Relaxed structures: CdPSe3 on GaS

In the stack, the two sheets are strained by up to about 3% to share a cell.

The stack (Cd8Ga26P8S26Se24), relaxed in r2SCAN+rVV10:
92
Lattice="12.968 0 0 -6.484 11.2306 0 0 0 25.6489" pbc="T T F"
S 7.481 0.289 7.009
S 3.99 1.153 7.009
S 0.498 2.016 7.009
S 9.975 2.879 7.009
S 6.484 3.744 7.011
S 2.993 4.607 7.009
S -0.497 5.473 7.008
S 8.978 6.335 7.009
S 5.487 7.198 7.009
S 1.993 8.063 7.008
S -1.496 8.925 7.008
S -4.988 9.791 7.009
S 4.489 10.654 7.009
Ga 0 0.001 8.076
Ga 9.475 0.861 8.077
Ga 5.984 1.729 8.078
Ga 2.491 2.594 8.077
Ga -0.999 3.458 8.076
Ga 8.479 4.318 8.078
Ga 4.989 5.184 8.078
Ga 1.496 6.046 8.077
Ga -1.995 6.911 8.076
Ga 7.484 7.775 8.076
Ga 3.989 8.636 8.076
Ga 0.499 9.503 8.076
Ga -2.99 10.367 8.075
Ga -0.001 0.001 10.512
Ga 9.473 0.862 10.519
Ga 5.986 1.73 10.52
Ga 2.491 2.596 10.518
Ga -1.001 3.459 10.519
Ga 8.478 4.318 10.52
Ga 4.99 5.181 10.519
Ga 1.496 6.046 10.521
Ga -1.995 6.912 10.52
Ga 7.485 7.774 10.516
Ga 3.989 8.634 10.518
Ga 0.5 9.504 10.52
Ga -2.989 10.369 10.517
S 7.481 0.287 11.594
S 3.986 1.158 11.585
S 0.491 2.014 11.579
S 9.973 2.877 11.59
S 6.486 3.744 11.594
S 2.992 4.607 11.593
S -0.499 5.474 11.592
S 8.983 6.34 11.589
S 5.493 7.196 11.582
S 1.996 8.059 11.59
S -1.495 8.932 11.585
S -4.988 9.795 11.569
S 4.489 10.648 11.575
Se 4.567 0.119 15.091
Se 11.05 0.134 15.109
Se 1.397 2.124 15.104
Se 7.869 2.123 15.087
Se -1.776 3.874 15.088
Se 4.703 3.877 15.089
Se 1.325 5.744 15.09
Se 7.804 5.738 15.088
Se -1.858 7.73 15.097
Se 4.624 7.743 15.089
Se -5.022 9.487 15.111
Se 1.461 9.497 15.095
P 0.312 3.916 15.741
P 6.793 3.913 15.741
P -2.929 9.525 15.746
P 3.55 9.531 15.745
Cd 0.309 0.17 16.822
Cd 6.794 0.169 16.818
Cd -2.933 5.786 16.818
Cd 3.551 5.784 16.818
Cd 3.551 2.043 16.934
Cd 10.035 2.041 16.934
Cd 0.31 7.657 16.934
Cd 6.795 7.657 16.935
P 0.31 3.915 18.009
P 6.793 3.913 18.008
P -2.932 9.528 18.011
P 3.55 9.53 18.011
Se 2.476 0.088 18.656
Se 8.958 0.089 18.658
Se -0.701 2.087 18.656
Se 5.782 2.085 18.656
Se 2.399 3.952 18.658
Se 8.883 3.951 18.655
Se -0.767 5.704 18.656
Se 5.717 5.704 18.655
Se -3.943 7.7 18.659
Se 2.54 7.701 18.656
Se -0.842 9.566 18.657
Se 5.64 9.565 18.657
